Relaxed structures from a DFT study of the reaction O-GaEt2* + H2O + H2O → O-GaEt(OH)* + C2H6 + H2O (co-reactant's ligand exchange; following O-H* + GaEt3 → O-GaEt2* + C2H6; the grafted Ga is bonded to one O and one OH of the surface) on α-cristobalite SiO2(101) with 4.9 single silanols per nm²

They can include metastable forms and reference structures, such as a clean host or a free molecule. Learned potentials proposed many of the starting structures, and made any amorphous part.

A slab (C4GaH29O66Si32), relaxed in r2SCAN+rVV10 with the first 40 atoms held:
132
Lattice="12.8567 0 0 -2.0524 12.6918 0 0 0 25" pbc="T T F"
H 7.08 2.814 6
H 3.353 5.987 6
H -0.375 9.16 6
H 8.755 12.333 6
H 1.73 0.184 6.474
H 10.859 3.357 6.474
H 7.132 6.53 6.474
H 3.405 9.703 6.474
O 5.86 1.102 7.332
O 2.133 4.275 7.332
O 11.262 7.448 7.332
O 7.535 10.621 7.332
Si 6.589 2.542 7.355
Si 2.862 5.715 7.355
Si -0.866 8.888 7.355
Si 8.264 12.061 7.355
Si 2.254 0.295 7.843
O 9.267 0.518 7.774
Si 11.383 3.467 7.843
O 5.539 3.691 7.774
Si 7.656 6.64 7.843
O 1.812 6.864 7.774
Si 3.929 9.813 7.843
O 10.941 10.037 7.774
O 0 2.816 7.898
O 9.129 5.989 7.898
O 5.402 9.162 7.898
O 1.675 12.335 7.898
Si 5.232 0.017 8.345
O 2.383 1.84 8.29
Si 1.505 3.19 8.345
O 11.512 5.013 8.29
Si 10.634 6.363 8.345
O 7.785 8.186 8.29
Si 6.907 9.536 8.345
O 4.058 11.358 8.29
O 7.806 2.577 8.414
O 4.078 5.75 8.414
O 0.351 8.923 8.414
O 9.481 12.096 8.414
Si 9.104 1.72 8.837
Si 10.778 11.239 8.848
O 10.408 2.674 8.864
Si 5.38 4.892 8.851
O 6.679 5.852 8.863
Si 1.649 8.066 8.855
O 2.956 9.015 8.864
O -0.774 12.192 8.866
O 5.277 0.649 9.818
O 1.571 3.797 9.843
O 10.671 7.001 9.826
O 6.873 10.166 9.844
O 8.896 1.109 10.313
O 5.221 4.306 10.35
O 10.547 10.679 10.342
O 1.443 7.503 10.356
O 9.237 5.332 11.243
Si 4.657 0.362 11.274
O 0.157 2.114 11.266
Si 0.955 3.52 11.305
Si 10.037 6.736 11.281
Si 6.309 9.917 11.338
O 1.887 11.612 11.287
O 5.542 8.491 11.351
O 3.595 1.542 11.59
O -0.072 4.713 11.654
O 9.037 7.939 11.661
Si 9.476 1.331 11.801
Si -1.719 10.828 11.841
O 5.298 11.086 11.82
Si 5.734 4.484 11.875
Si 1.956 7.669 11.884
O -0.25 10.187 11.912
O 10.927 0.642 11.952
O 3.43 7.022 12.04
O 9.642 2.899 12.141
O 7.209 3.864 12.105
O 5.856 0.483 12.347
Si 12.443 1.045 12.332
Si 8.761 4.238 12.342
O 5.825 6.043 12.284
O -1.601 12.378 12.301
O 2.107 3.493 12.447
O 11.212 6.707 12.391
Si 4.953 7.397 12.39
O 2.083 9.204 12.351
O 7.527 9.94 12.396
Si 1.247 10.606 12.406
O 8.449 0.628 12.821
Si 3.458 2.65 12.759
O 4.705 3.678 12.827
Si -0.327 5.854 12.772
O 0.943 6.846 12.844
Si 8.837 9.088 12.785
O 10.132 10.049 12.84
Si 5.108 12.345 12.818
O 12.561 1.775 13.789
O 8.969 4.811 13.849
O 1.297 11.289 13.839
O 5.005 7.991 13.914
H 3.192 0.947 14.178
O 3.434 1.887 14.202
H 9.882 4.856 14.161
O -0.68 5.149 14.199
O 8.496 8.454 14.241
H -0.853 8.787 14.163
H 5.88 8.097 14.308
H -0.269 4.295 14.37
O 4.878 11.877 14.361
H 12.56 1.218 14.571
H 9.134 7.858 14.641
H 3.701 9.121 14.894
H 4.6 12.676 14.885
H 5.204 1.725 14.992
H 6.641 2.262 15.049
H 4.03 10.644 14.984
H 1.279 7.951 15.199
C -0.78 8.595 15.235
O 6.088 1.535 15.353
H -1.199 7.599 15.418
O 3.46 9.93 15.376
Ga 1.504 10.461 15.538
H 1.779 0.193 15.743
C 0.666 8.691 15.723
H -1.43 9.322 15.731
H 4.244 0.032 16.484
H 0.723 8.43 16.785
C 1.436 11.986 16.771
C 0.041 12.624 16.76
H -0.713 11.938 17.156
H 2.048 0.848 17.355
H 1.693 11.67 17.785

A slab (C4GaH29O66Si32), relaxed in r2SCAN+rVV10 with the first 40 atoms held:
132
Lattice="12.8567 0 0 -2.0524 12.6918 0 0 0 25" pbc="T T F"
H 7.08 2.814 6
H 3.353 5.987 6
H -0.375 9.16 6
H 8.755 12.333 6
H 1.73 0.184 6.474
H 10.859 3.357 6.474
H 7.132 6.53 6.474
H 3.405 9.703 6.474
O 5.86 1.102 7.332
O 2.133 4.275 7.332
O 11.262 7.448 7.332
O 7.535 10.621 7.332
Si 6.589 2.542 7.355
Si 2.862 5.715 7.355
Si -0.866 8.888 7.355
Si 8.264 12.061 7.355
Si 2.254 0.295 7.843
O 9.267 0.518 7.774
Si 11.383 3.467 7.843
O 5.539 3.691 7.774
Si 7.656 6.64 7.843
O 1.812 6.864 7.774
Si 3.929 9.813 7.843
O 10.941 10.037 7.774
O 0 2.816 7.898
O 9.129 5.989 7.898
O 5.402 9.162 7.898
O 1.675 12.335 7.898
Si 5.232 0.017 8.345
O 2.383 1.84 8.29
Si 1.505 3.19 8.345
O 11.512 5.013 8.29
Si 10.634 6.363 8.345
O 7.785 8.186 8.29
Si 6.907 9.536 8.345
O 4.058 11.358 8.29
O 7.806 2.577 8.414
O 4.078 5.75 8.414
O 0.351 8.923 8.414
O 9.481 12.096 8.414
Si 9.101 1.718 8.847
O 10.408 2.67 8.866
Si 5.379 4.893 8.855
O 6.682 5.847 8.864
Si 1.65 8.07 8.864
O 2.959 9.016 8.861
Si 10.775 11.238 8.851
O -0.776 12.19 8.865
O 5.294 0.628 9.833
O 1.535 3.795 9.842
O 10.657 6.995 9.829
O 6.951 10.179 9.819
O 8.861 1.139 10.333
O 10.52 10.677 10.343
O 5.2 4.341 10.366
O 1.459 7.559 10.387
O 9.233 5.305 11.248
O 5.507 8.477 11.205
Si 6.274 9.903 11.248
O 1.747 11.652 11.219
Si 4.601 0.358 11.261
O 0.045 2.161 11.277
Si 0.881 3.549 11.293
Si 10.002 6.732 11.274
O 3.6 1.598 11.539
O -0.107 4.781 11.623
O 8.97 7.924 11.625
O 5.235 11.093 11.577
Si 9.365 1.316 11.857
Si 5.664 4.537 11.907
Si 1.911 7.771 11.935
Si 11.036 10.847 11.866
O 10.83 0.667 12.023
O -0.354 10.218 12.009
O 7.141 3.943 12.162
O 3.394 7.17 12.159
O 9.5 2.874 12.263
O 5.741 6.095 12.327
O -1.711 12.406 12.299
O 5.746 0.363 12.414
Si 12.352 1.088 12.357
O 2.04 3.513 12.423
Si 8.702 4.272 12.385
O 11.163 6.751 12.4
Si 4.948 7.5 12.379
O 1.989 9.313 12.402
O 7.422 9.927 12.386
Si 1.144 10.709 12.417
Si 3.392 2.675 12.725
Si 5.028 12.204 12.734
O 8.328 0.535 12.824
O 4.623 3.72 12.839
Si -0.363 5.902 12.763
Si 8.738 9.062 12.756
O 10.01 10.054 12.841
O 0.891 6.912 12.857
O 12.507 1.817 13.807
O 5.194 8.256 13.811
O 1.207 11.544 13.772
O 8.95 4.937 13.854
H 3.17 0.882 14.016
O 3.273 1.849 14.127
H 4.964 10.46 14.127
H 9.868 4.924 14.162
O -0.718 5.158 14.171
H 6.096 8.197 14.159
O 8.372 8.363 14.182
O 4.846 11.422 14.162
H -0.329 4.288 14.313
H 8.778 7.512 14.378
H 12.618 1.249 14.576
H -0.498 8.7 14.608
H -1.637 12.032 14.909
H 2.016 8.742 15.128
H 3.628 11.687 15.396
H 4.36 1.999 15.532
C -0.088 8.463 15.596
Ga 1.148 11.08 15.622
H -0.026 7.374 15.664
C 1.271 9.135 15.827
C -1.563 12.064 16.001
O 2.949 11.851 16.085
H 5.003 0.145 16.235
H 2.217 0.663 16.215
H 5.731 2.282 16.193
O 4.916 1.787 16.308
H -0.825 8.793 16.333
H 12.642 0.124 16.38
H 10.925 11.098 16.351
C -0.125 12.329 16.459
H 1.639 8.903 16.83
H -0.057 12.249 17.547

A slab (C4GaH29O66Si32), relaxed in r2SCAN+rVV10 with the first 40 atoms held:
132
Lattice="12.8567 0 0 -2.0524 12.6918 0 0 0 25" pbc="T T F"
H 7.08 2.814 6
H 3.353 5.987 6
H -0.375 9.16 6
H 8.755 12.333 6
H 1.73 0.184 6.474
H 10.859 3.357 6.474
H 7.132 6.53 6.474
H 3.405 9.703 6.474
O 5.86 1.102 7.332
O 2.133 4.275 7.332
O 11.262 7.448 7.332
O 7.535 10.621 7.332
Si 6.589 2.542 7.355
Si 2.862 5.715 7.355
Si -0.866 8.888 7.355
Si 8.264 12.061 7.355
Si 2.254 0.295 7.843
O 9.267 0.518 7.774
Si 11.383 3.467 7.843
O 5.539 3.691 7.774
Si 7.656 6.64 7.843
O 1.812 6.864 7.774
Si 3.929 9.813 7.843
O 10.941 10.037 7.774
O 0 2.816 7.898
O 9.129 5.989 7.898
O 5.402 9.162 7.898
O 1.675 12.335 7.898
Si 5.232 0.017 8.345
O 2.383 1.84 8.29
Si 1.505 3.19 8.345
O 11.512 5.013 8.29
Si 10.634 6.363 8.345
O 7.785 8.186 8.29
Si 6.907 9.536 8.345
O 4.058 11.358 8.29
O 7.806 2.577 8.414
O 4.078 5.75 8.414
O 0.351 8.923 8.414
O 9.481 12.096 8.414
Si 10.773 11.238 8.85
Si 9.102 1.718 8.85
O 10.408 2.67 8.865
Si 5.38 4.894 8.854
O 6.682 5.847 8.864
Si 1.65 8.069 8.863
O 2.958 9.016 8.861
O -0.775 12.188 8.866
O 5.302 0.64 9.826
O 1.53 3.782 9.847
O 10.664 6.995 9.828
O 6.94 10.179 9.821
O 8.876 1.145 10.343
O 10.506 10.677 10.34
O 5.196 4.341 10.362
O 1.46 7.552 10.384
Si 4.605 0.355 11.248
O 9.25 5.283 11.23
O 5.512 8.471 11.211
O 1.762 11.64 11.175
O 0.05 2.142 11.299
Si 0.883 3.533 11.302
Si 10.008 6.715 11.269
Si 6.277 9.898 11.257
O 3.592 1.584 11.533
O -0.104 4.765 11.635
O 8.965 7.897 11.62
O 5.237 11.079 11.61
Si 9.368 1.315 11.874
Si 5.667 4.533 11.901
Si 1.914 7.764 11.931
Si 11.035 10.827 11.86
O -0.348 10.202 11.963
O 10.834 0.671 12.055
O 7.147 3.94 12.14
O 3.396 7.164 12.159
O 9.501 2.87 12.291
O 5.743 6.089 12.327
O -1.71 12.379 12.317
O 5.74 0.361 12.406
Si 12.364 1.065 12.383
O 2.046 3.502 12.429
Si 8.703 4.271 12.38
O 11.167 6.739 12.398
Si 4.951 7.493 12.383
O 1.992 9.309 12.391
O 7.437 9.915 12.384
Si 1.146 10.703 12.367
Si 3.402 2.665 12.719
O 8.325 0.528 12.828
O 4.628 3.711 12.829
Si -0.359 5.895 12.768
Si 8.743 9.035 12.752
O 10.024 10.017 12.836
Si 5.017 12.205 12.752
O 0.893 6.909 12.856
O 1.196 11.563 13.708
O 12.541 1.765 13.847
O 8.937 4.973 13.834
O 5.194 8.243 13.817
H 3.207 0.861 13.982
O 3.284 1.828 14.117
H 9.844 4.936 14.17
O -0.704 5.159 14.183
H 6.096 8.187 14.163
O 8.38 8.33 14.176
H 4.939 10.493 14.176
O 4.795 11.45 14.19
H -0.332 4.279 14.315
H 8.735 7.448 14.333
H -0.668 8.746 14.43
H 0.014 1.211 14.562
H 1.767 8.703 15.183
H 3.479 11.701 15.413
C -0.383 8.556 15.469
Ga 0.975 11.098 15.529
H -0.401 7.472 15.615
H 4.18 1.961 15.654
C 0.988 9.158 15.801
H 1.904 0.678 15.9
H -1.313 12.05 15.929
H -1.171 8.983 16.096
O 2.777 11.819 16.089
H 4.807 0.101 16.305
C -0.329 12.366 16.3
O 4.68 1.727 16.462
H 1.254 8.943 16.84
H 4.154 2.049 17.199
C -0.338 12.393 17.83
H 2.685 0.01 18.23
H 0.963 0.383 18.236
H -0.543 11.403 18.244

A slab (C4GaH29O66Si32), relaxed in r2SCAN+rVV10 with the first 40 atoms held:
132
Lattice="12.8567 0 0 -2.0524 12.6918 0 0 0 25" pbc="T T F"
H 7.08 2.814 6
H 3.353 5.987 6
H -0.375 9.16 6
H 8.755 12.333 6
H 1.73 0.184 6.474
H 10.859 3.357 6.474
H 7.132 6.53 6.474
H 3.405 9.703 6.474
O 5.86 1.102 7.332
O 2.133 4.275 7.332
O 11.262 7.448 7.332
O 7.535 10.621 7.332
Si 6.589 2.542 7.355
Si 2.862 5.715 7.355
Si -0.866 8.888 7.355
Si 8.264 12.061 7.355
Si 2.254 0.294 7.843
O 9.266 0.518 7.774
Si 11.383 3.467 7.843
O 5.539 3.691 7.774
Si 7.656 6.64 7.843
O 1.812 6.864 7.774
Si 3.929 9.813 7.843
O 10.942 10.037 7.774
O 0 2.816 7.898
O 9.129 5.989 7.898
O 5.402 9.162 7.898
O 1.675 12.335 7.898
Si 5.232 0.017 8.345
O 2.383 1.84 8.29
Si 1.505 3.19 8.345
O 11.512 5.013 8.29
Si 10.634 6.363 8.345
O 7.785 8.186 8.29
Si 6.907 9.536 8.345
O 4.058 11.358 8.29
O 7.806 2.577 8.414
O 4.078 5.75 8.414
O 0.351 8.923 8.414
O 9.48 12.096 8.414
Si 10.776 11.24 8.843
Si 9.104 1.718 8.856
O 10.407 2.675 8.864
Si 5.373 4.891 8.853
O 6.681 5.842 8.867
Si 1.653 8.068 8.854
O 2.957 9.019 8.863
O -0.774 12.189 8.866
O 5.294 0.658 9.818
O 1.536 3.839 9.822
O 10.649 6.972 9.841
O 6.943 10.166 9.829
O 5.141 4.318 10.346
O 10.537 10.673 10.338
O 8.925 1.147 10.359
O 1.468 7.518 10.361
O 0.124 2.138 11.218
O 1.857 11.641 11.243
Si 4.647 0.381 11.264
Si 0.902 3.558 11.272
O 9.225 5.349 11.345
Si 10.04 6.746 11.316
O 5.578 8.487 11.314
Si 6.333 9.919 11.297
O 3.6 1.569 11.574
O -0.128 4.741 11.654
O 9.05 7.974 11.665
O 5.303 11.108 11.65
Si -1.717 10.871 11.821
Si 9.426 1.332 11.889
Si 5.658 4.466 11.872
Si 1.987 7.716 11.885
O -0.254 10.228 11.932
O 7.134 3.824 12.007
O 10.909 0.731 12.097
O 3.463 7.089 12.067
O -1.61 12.423 12.249
O 9.516 2.892 12.304
O 5.799 6.018 12.303
O 2.095 9.26 12.331
O 5.816 0.432 12.382
Si 12.453 1.104 12.354
O 2.07 3.556 12.387
Si 8.646 4.251 12.381
O 11.235 6.758 12.403
Si 5.006 7.419 12.397
O 7.531 9.968 12.388
Si 1.253 10.652 12.391
Si 3.372 2.663 12.745
O 4.645 3.661 12.845
Si -0.298 5.903 12.768
O 0.964 6.9 12.834
Si 8.849 9.125 12.783
Si 5.067 12.25 12.779
O 8.412 0.526 12.857
O 10.158 10.085 12.864
O -0.21 1.793 13.819
O 8.774 4.941 13.849
O 1.334 11.368 13.814
O 5.301 7.981 13.899
O 3.033 1.884 14.134
H 4.977 8.855 14.141
H 3.23 0.935 14.152
H 0.694 1.803 14.164
O -0.494 5.246 14.249
O 4.809 11.537 14.218
H -0.591 4.289 14.299
O 8.689 8.488 14.275
H -1.395 9.842 14.37
H 7.812 8.143 14.482
H 3.882 11.514 14.484
H 8.519 4.426 14.617
O -0.678 9.476 14.907
H 2.876 9.104 15.051
H 10.139 7.449 15.181
H 11.353 6.488 15.284
H -1.029 8.602 15.269
H 1.11 7.415 15.519
Ga 0.899 10.597 15.511
O 10.98 7.309 15.645
C 2.245 9.227 15.939
H -0.511 12.655 15.939
C 1.662 7.87 16.344
H 3.923 0.704 16.48
H 2.443 7.162 16.632
C 0.142 12.054 16.582
H 2.897 9.609 16.731
C 3.271 0.241 17.226
H 0.974 7.957 17.189
H -0.506 11.627 17.353
H 2.842 1.057 17.814
H 1.858 12.352 17.896

A slab (C4GaH25O64Si32), relaxed in r2SCAN+rVV10 with the first 40 atoms held:
126
Lattice="12.8567 0 0 -2.0524 12.6918 0 0 0 25" pbc="T T F"
H 7.08 2.814 6
H 3.353 5.987 6
H -0.375 9.16 6
H 8.755 12.333 6
H 1.73 0.184 6.474
H 10.859 3.357 6.474
H 7.132 6.53 6.474
H 3.405 9.703 6.474
O 5.86 1.102 7.332
O 2.133 4.275 7.332
O 11.262 7.448 7.332
O 7.535 10.621 7.332
Si 6.589 2.542 7.355
Si 2.862 5.715 7.355
Si -0.866 8.888 7.355
Si 8.264 12.061 7.355
Si 2.254 0.294 7.843
O 9.266 0.518 7.774
Si 11.383 3.467 7.843
O 5.539 3.691 7.774
Si 7.656 6.64 7.843
O 1.812 6.864 7.774
Si 3.929 9.813 7.843
O 10.942 10.037 7.774
O 0 2.816 7.898
O 9.129 5.989 7.898
O 5.402 9.162 7.898
O 1.675 12.335 7.898
Si 5.232 0.017 8.345
O 2.383 1.84 8.29
Si 1.505 3.19 8.345
O 11.512 5.013 8.29
Si 10.634 6.363 8.345
O 7.785 8.186 8.29
Si 6.907 9.536 8.345
O 4.058 11.358 8.29
O 7.806 2.577 8.414
O 4.078 5.75 8.414
O 0.351 8.923 8.414
O 9.48 12.096 8.414
Si 10.773 11.238 8.845
Si 9.108 1.719 8.854
O 10.408 2.677 8.863
Si 5.378 4.892 8.856
O 6.681 5.847 8.864
Si 1.65 8.068 8.857
O 2.956 9.018 8.864
O -0.774 12.186 8.868
O 5.276 0.62 9.839
O 1.531 3.825 9.827
O 10.67 7.006 9.822
O 6.93 10.175 9.824
O 10.495 10.665 10.329
O 8.942 1.152 10.357
O 5.188 4.329 10.361
O 1.45 7.524 10.367
O 0.137 2.1 11.232
O 9.218 5.319 11.212
Si 4.633 0.362 11.295
Si 0.883 3.539 11.272
Si 10.002 6.735 11.258
O 5.512 8.495 11.252
Si 6.282 9.922 11.275
O 1.794 11.641 11.29
O 3.613 1.58 11.6
O -0.163 4.714 11.634
O 8.977 7.929 11.607
O 5.264 11.121 11.63
Si 11.049 10.817 11.836
Si 9.42 1.361 11.892
Si 5.666 4.521 11.9
Si 1.923 7.702 11.908
O -0.338 10.171 11.918
O 10.893 0.751 12.144
O 7.146 3.924 12.129
O 3.407 7.108 12.112
O 9.533 2.927 12.275
O 5.765 6.081 12.305
O -1.665 12.365 12.281
O 5.785 0.387 12.428
Si 12.451 1.079 12.376
O 2.049 3.563 12.394
Si 8.693 4.299 12.365
O 11.165 6.741 12.384
Si 4.949 7.473 12.383
O 1.998 9.243 12.384
O 7.459 9.938 12.386
Si 1.15 10.629 12.388
Si 3.372 2.697 12.745
O 8.368 0.588 12.835
O 4.63 3.709 12.844
Si -0.381 5.867 12.753
O 0.902 6.843 12.829
Si 8.757 9.052 12.754
O 10.05 10.027 12.842
Si 5.076 12.243 12.793
O -0.148 1.76 13.837
O 8.915 5.016 13.816
O 5.124 8.175 13.845
O 1.138 11.353 13.824
H 0.779 1.781 14.118
H 3.351 1.033 14.224
O 3.025 1.941 14.151
H 9.815 4.961 14.166
O -0.74 5.18 14.188
H 6.022 8.201 14.198
O 8.42 8.331 14.174
H -0.722 8.762 14.181
O 4.955 11.543 14.245
H 8.709 7.416 14.28
H 4.753 10.602 14.262
H -0.374 4.306 14.36
C -0.377 8.927 15.205
H 0.51 8.294 15.322
Ga 0.245 10.774 15.326
H 0.187 0.234 16.066
H 11.147 7.479 16.126
H 10.48 9.107 16.057
C 11.399 8.54 16.214
H 2.728 0.356 16.361
C 0.103 12.173 16.678
C -1.36 12.547 16.957
H -1.135 8.709 17.244
H 10.923 11.689 17.312
H 0.577 11.808 17.594
H 0.623 0.632 17.722

A slab (C2GaH21O65Si32), relaxed in r2SCAN+rVV10 with the first 40 atoms held:
121
Lattice="12.8567 0 0 -2.0524 12.6918 0 0 0 25" pbc="T T F"
H 7.08 2.814 6
H 3.353 5.987 6
H -0.375 9.16 6
H 8.755 12.333 6
H 1.73 0.184 6.474
H 10.859 3.357 6.474
H 7.132 6.53 6.474
H 3.405 9.703 6.474
O 5.86 1.102 7.332
O 2.133 4.275 7.332
O 11.262 7.448 7.332
O 7.535 10.621 7.332
Si 6.589 2.542 7.355
Si 2.862 5.715 7.355
Si -0.866 8.888 7.355
Si 8.264 12.061 7.355
Si 2.254 0.295 7.843
O 9.267 0.518 7.774
Si 11.383 3.467 7.843
O 5.539 3.691 7.774
Si 7.656 6.64 7.843
O 1.812 6.864 7.774
Si 3.929 9.813 7.843
O 10.941 10.037 7.774
O 0 2.816 7.898
O 9.129 5.989 7.898
O 5.402 9.162 7.898
O 1.675 12.335 7.898
Si 5.232 0.017 8.345
O 2.383 1.84 8.29
Si 1.505 3.19 8.345
O 11.512 5.013 8.29
Si 10.634 6.363 8.345
O 7.785 8.186 8.29
Si 6.907 9.536 8.345
O 4.058 11.358 8.29
O 7.806 2.577 8.414
O 4.078 5.75 8.414
O 0.351 8.923 8.414
O 9.481 12.096 8.414
Si 9.106 1.718 8.856
O 10.407 2.675 8.864
Si 5.378 4.894 8.855
O 6.681 5.849 8.863
Si 1.65 8.065 8.852
O 2.954 9.02 8.863
Si 10.779 11.236 8.854
O -0.776 12.193 8.863
O 5.22 0.666 9.824
O 1.517 3.831 9.822
O 10.652 7.002 9.825
O 6.948 10.186 9.817
O 1.465 7.478 10.345
O 10.575 10.653 10.345
O 8.926 1.149 10.364
O 5.193 4.345 10.363
O 9.199 5.336 11.244
O 5.459 8.519 11.195
Si 6.257 9.927 11.24
O 1.689 11.724 11.243
Si 4.531 0.441 11.268
O 0.053 2.181 11.252
Si 0.843 3.598 11.264
Si 9.977 6.758 11.263
O 3.563 1.674 11.634
O -0.176 4.814 11.581
O 8.949 7.962 11.59
O 5.23 11.134 11.559
Si 9.388 1.356 11.906
Si 5.646 4.562 11.904
Si 1.919 7.725 11.88
Si 11.058 10.861 11.88
O -0.336 10.239 12.118
O 10.859 0.767 12.185
O 7.117 3.955 12.166
O 3.394 7.122 12.157
O 2.045 9.292 12.219
O -1.688 12.429 12.241
O 9.469 2.917 12.299
O 5.773 6.132 12.286
O 5.733 0.44 12.365
Si 12.42 1.128 12.393
O 1.993 3.637 12.393
Si 8.667 4.315 12.393
O 11.129 6.788 12.397
Si 4.939 7.508 12.359
O 7.396 9.947 12.389
Si 1.203 10.671 12.398
Si -0.396 5.93 12.736
Si 8.726 9.086 12.737
Si 4.992 12.27 12.675
O 8.328 0.537 12.836
Si 3.317 2.79 12.798
O 4.59 3.797 12.849
O 0.866 6.937 12.827
O 9.99 10.085 12.826
O 8.911 5.014 13.848
O 5.188 8.268 13.794
O 1.461 11.317 13.824
O -0.167 1.791 13.855
H 6.093 8.196 14.134
H 4.953 10.53 14.117
O 4.624 11.446 14.086
H 0.751 1.758 14.167
O 2.958 2.137 14.221
H 9.822 4.978 14.172
O -0.736 5.201 14.154
O 8.365 8.358 14.152
H -0.326 4.345 14.322
H 8.717 7.472 14.293
H 3.621 1.566 14.694
H 2.797 8.372 14.965
Ga 2.719 11.493 15.114
O 4.726 0.593 15.411
H 1.253 8.873 15.641
C 2.311 8.733 15.872
H 5.226 0.919 16.161
C 2.958 10.028 16.372
H 2.387 7.939 16.618
H 4.026 9.884 16.561
H 2.519 10.337 17.325

A slab (C2GaH21O65Si32), relaxed in r2SCAN+rVV10 with the first 40 atoms held:
121
Lattice="12.8567 0 0 -2.0524 12.6918 0 0 0 25" pbc="T T F"
H 7.08 2.814 6
H 3.353 5.987 6
H -0.375 9.16 6
H 8.755 12.333 6
H 1.73 0.184 6.474
H 10.859 3.357 6.474
H 7.132 6.53 6.474
H 3.405 9.703 6.474
O 5.86 1.102 7.332
O 2.133 4.275 7.332
O 11.262 7.448 7.332
O 7.535 10.621 7.332
Si 6.589 2.542 7.355
Si 2.862 5.715 7.355
Si -0.866 8.888 7.355
Si 8.264 12.061 7.355
Si 2.254 0.295 7.843
O 9.267 0.518 7.774
Si 11.383 3.467 7.843
O 5.539 3.691 7.774
Si 7.656 6.64 7.843
O 1.812 6.864 7.774
Si 3.929 9.813 7.843
O 10.941 10.037 7.774
O 0 2.816 7.898
O 9.129 5.989 7.898
O 5.402 9.162 7.898
O 1.675 12.335 7.898
Si 5.232 0.017 8.345
O 2.383 1.84 8.29
Si 1.505 3.19 8.345
O 11.512 5.013 8.29
Si 10.634 6.363 8.345
O 7.785 8.186 8.29
Si 6.907 9.536 8.345
O 4.058 11.358 8.29
O 7.806 2.577 8.414
O 4.078 5.75 8.414
O 0.351 8.923 8.414
O 9.481 12.096 8.414
Si 9.106 1.719 8.856
O 10.407 2.676 8.865
Si 5.378 4.894 8.855
O 6.681 5.849 8.863
Si 1.65 8.065 8.852
O 2.953 9.02 8.863
Si 10.78 11.237 8.854
O -0.776 12.193 8.863
O 5.217 0.661 9.826
O 1.519 3.832 9.821
O 10.651 7.003 9.824
O 6.95 10.184 9.818
O 1.46 7.478 10.344
O 10.577 10.655 10.347
O 8.926 1.151 10.364
O 5.194 4.348 10.365
O 0.058 2.179 11.249
O 9.197 5.339 11.244
O 5.456 8.523 11.199
Si 6.258 9.929 11.24
Si 4.533 0.443 11.273
Si 0.844 3.598 11.262
Si 9.976 6.761 11.263
O 1.693 11.725 11.264
O 3.566 1.677 11.636
O -0.179 4.811 11.578
O 8.95 7.966 11.591
O 5.234 11.141 11.552
Si 9.391 1.36 11.904
Si 5.647 4.567 11.907
Si 1.917 7.72 11.88
Si 11.059 10.862 11.882
O 3.392 7.115 12.147
O -0.336 10.24 12.123
O 10.862 0.771 12.183
O 7.117 3.959 12.17
O 2.043 9.285 12.227
O -1.687 12.431 12.245
O 9.47 2.922 12.296
O 5.773 6.136 12.29
O 5.739 0.446 12.366
Si 12.423 1.13 12.392
O 1.993 3.64 12.392
Si 8.668 4.318 12.394
O 11.13 6.788 12.396
Si 4.934 7.51 12.36
O 7.394 9.949 12.39
Si 1.204 10.664 12.411
Si -0.398 5.926 12.735
Si 8.724 9.089 12.739
Si 4.998 12.274 12.671
O 8.333 0.541 12.836
Si 3.317 2.794 12.798
O 0.867 6.929 12.827
O 9.989 10.088 12.827
O 4.59 3.801 12.852
O 8.915 5.017 13.849
O 5.169 8.271 13.797
O 1.458 11.293 13.846
O -0.167 1.798 13.853
H 6.071 8.199 14.144
H 4.951 10.526 14.1
O 4.635 11.446 14.079
H 0.751 1.765 14.167
O 2.957 2.141 14.221
H 9.827 4.982 14.17
O -0.741 5.194 14.15
O 8.364 8.361 14.153
H -0.338 4.333 14.313
H 8.717 7.475 14.295
H 3.619 1.57 14.695
Ga 2.73 11.493 15.114
O 4.717 0.593 15.412
H 3.312 9.181 15.852
H 5.268 0.932 16.12
C 3.124 10.101 16.412
H 5.226 10.572 16.779
H 2.211 9.927 16.988
C 4.297 10.429 17.336
H 4.121 11.343 17.906
H 4.472 9.627 18.057
